Relaxed surfaces of ZnTi3N2 (P63/mmc)

Miller indices refer to the conventional cell with roughly a = 3.0 Å, c = 18.3 Å. A slab's termination, or an adsorbate's site, needn't be the most stable one. Unless it was free, the lattice is the bulk crystal's, which may come from another functional.

A (0001) slab (4 N, 6 Ti and 2 Zn atoms), relaxed in RPBE with the first 6 atoms held:
12
Lattice="3.0625 0 0 -1.5313 2.6522 0 0 0 30.6913" pbc="T T F"
Ti 1.531 0.884 6.115
N 0 1.768 7.127
Ti 0 0 8.414
N 1.531 0.884 9.681
Ti 0 1.768 10.719
Zn 0 0 12.97
Ti 0 1.768 15.217
N 1.531 0.884 16.264
Ti 0 0 17.531
N 0 1.768 18.803
Ti 1.531 0.884 19.851
Zn 0 0 22.018

A (0001) slab with O added as an adsorbate (16 N, 1 O, 24 Ti and 8 Zn atoms), relaxed in RPBE with the first 24 atoms held:
49
Lattice="6.125 0 0 -3.0625 5.3044 0 0 0 30.6913" pbc="T T F"
Zn 0 0 6.175
Zn 3.063 0 6.175
Zn -1.531 2.652 6.175
Zn 1.531 2.652 6.175
Ti 1.531 0.884 8.342
Ti 4.594 0.884 8.342
Ti 0 3.536 8.342
Ti 3.063 3.536 8.342
N 0 1.768 9.39
N 3.063 1.768 9.39
N -1.531 4.42 9.39
N 1.531 4.42 9.39
Ti 0 0 10.661
Ti 3.063 0 10.661
Ti -1.531 2.652 10.661
Ti 1.531 2.652 10.661
N 1.531 0.884 11.932
N 4.594 0.884 11.932
N 0 3.536 11.932
N 3.063 3.536 11.932
Ti 0 1.768 12.97
Ti 3.063 1.768 12.97
Ti -1.531 4.42 12.97
Ti 1.531 4.42 12.97
Zn 0 0 15.22
Zn 3.063 0.005 15.221
Zn 1.536 2.65 15.221
Zn 4.589 2.65 15.221
Ti 0 1.772 17.471
Ti 3.063 1.768 17.473
Ti -1.528 4.419 17.471
Ti 1.528 4.419 17.471
N 1.527 0.882 18.527
N 4.598 0.882 18.527
N 0 3.536 18.507
N 3.063 3.541 18.527
Ti 0 0 19.804
Ti 3.063 0.028 19.789
Ti 1.556 2.638 19.789
Ti 4.569 2.638 19.789
N 0 1.765 21.05
N -1.534 4.422 21.05
N 1.534 4.422 21.05
N 3.063 1.768 21.061
Ti 0 3.536 22.002
Ti 1.481 0.855 22.191
Ti 4.644 0.855 22.191
Ti 3.063 3.595 22.191
O 0 0 23.244
